Relaxed structures: Fm-3m Cu(111) on P-3m1 BaMg2As2(10-11)

7 cells of Cu(111) on 1 of BaMg2As2(10-11), with [1-21] along [1-210]; the film is strained by +2.2% and −2.2% in the plane and +0.1% along its normal. The learned potential PET-MAD placed the film on the substrate, for up to three pairs of terminations. DFT then relaxed up to 6 Å on each side of the interface, with the rest of the substrate held and the rest of the film rigid, and the same atoms of each slab alone.

The interface (As14Ba7Cu42Mg14), relaxed in r2SCAN+rVV10:
77
Lattice="4.468 0 0 -2.234 8.6433 0 0 0 48" pbc="T T F"
Mg -0.002 3.123 6.944
As 2.233 4.406 7.336
Ba -0.002 6.921 7.467
As -0.002 0.687 7.805
Mg 2.233 1.92 8.658
Mg 2.233 4.846 10.004
As -0.002 6.15 10.768
Ba 2.232 8.617 11.035
As 2.233 2.455 11.269
Mg 0 3.744 12.022
Mg 0 6.596 13.479
As 2.234 7.887 14.275
Ba 2.234 1.714 14.48
As 0 4.185 14.686
Mg 2.234 5.476 15.482
Mg 2.234 8.328 16.939
As 2.234 0.976 17.735
Ba 0 3.446 17.941
As 2.234 5.917 18.146
Mg 0 7.209 18.942
Mg 2.234 1.417 20.399
As 0 2.708 21.195
Ba 2.234 5.179 21.401
As 0 7.649 21.606
Mg 0 0.297 22.402
Mg 0 3.149 23.859
As 2.236 4.436 24.657
Ba 0.003 6.896 24.867
As 0.003 0.713 25.022
Mg 2.238 1.986 25.766
Mg 2.234 4.897 27.318
As 0.01 6.109 28.26
Ba 2.254 8.553 28.252
As 2.223 2.336 28.404
Mg -0.012 3.554 28.838
Cu 0.184 7.242 30.78
Cu 2.436 1.07 30.869
Cu 2.43 3.529 30.864
Cu 2.429 6.02 30.933
Cu 0.196 4.825 31.004
Cu 0.209 2.289 31.083
Cu -2.045 8.473 31.132
Cu 1.678 2.308 33.022
Cu -0.603 3.571 32.996
Cu 1.654 4.764 32.968
Cu -0.606 6.049 32.995
Cu 1.607 7.211 33
Cu -0.537 8.495 32.981
Cu 3.873 1.086 33.054
Cu 0.839 3.558 35.043
Cu 3.064 4.798 35.047
Cu 0.832 6.015 35.049
Cu -1.401 7.271 35.036
Cu 0.851 1.085 35.054
Cu 3.081 2.33 35.07
Cu 0.843 8.487 35.061
Cu 2.267 1.099 37.106
Cu 0.033 2.333 37.106
Cu 2.267 3.568 37.106
Cu 0.033 4.803 37.106
Cu 2.267 6.038 37.106
Cu 0.033 7.272 37.106
Cu 2.267 8.507 37.106
Cu 3.72 1.093 39.137
Cu 1.486 2.328 39.137
Cu -0.748 3.562 39.137
Cu 1.486 4.797 39.137
Cu -0.748 6.032 39.137
Cu 1.486 7.267 39.137
Cu -0.748 8.502 39.137
Cu 0.709 1.093 41.162
Cu 2.943 2.328 41.162
Cu 0.709 3.563 41.162
Cu 2.943 4.797 41.162
Cu 0.709 6.032 41.162
Cu -1.525 7.267 41.162
Cu 0.709 8.502 41.162

The strained slab of Fm-3m Cu(111) alone (Cu42), relaxed in r2SCAN+rVV10:
42
Lattice="4.468 0 0 -2.234 8.6433 0 0 0 24" pbc="T T F"
Cu 2.444 1.043 6.869
Cu 0.21 2.278 6.869
Cu 2.445 3.513 6.87
Cu 0.211 4.748 6.87
Cu 2.445 5.982 6.87
Cu 0.211 7.217 6.87
Cu -2.024 8.452 6.869
Cu 3.893 1.05 8.907
Cu 1.659 2.284 8.907
Cu -0.575 3.519 8.908
Cu 1.659 4.754 8.908
Cu -0.575 5.988 8.908
Cu 1.659 7.223 8.908
Cu -0.575 8.458 8.907
Cu 0.868 1.058 10.96
Cu 3.102 2.293 10.96
Cu 0.869 3.528 10.96
Cu 3.103 4.763 10.961
Cu 0.869 5.997 10.961
Cu -1.366 7.232 10.96
Cu 0.868 8.467 10.96
Cu 2.304 1.067 13.019
Cu 0.07 2.302 13.019
Cu 2.304 3.537 13.019
Cu 0.07 4.772 13.019
Cu 2.304 6.006 13.019
Cu 0.07 7.241 13.019
Cu -2.164 8.476 13.019
Cu 3.757 1.062 15.05
Cu 1.524 2.297 15.05
Cu -0.711 3.531 15.05
Cu 1.523 4.766 15.05
Cu -0.711 6.001 15.05
Cu 1.524 7.236 15.05
Cu -0.711 8.47 15.05
Cu 0.747 1.062 17.074
Cu 2.981 2.297 17.074
Cu 0.747 3.531 17.074
Cu 2.981 4.766 17.074
Cu 0.747 6.001 17.074
Cu -1.487 7.236 17.074
Cu 0.747 8.471 17.074
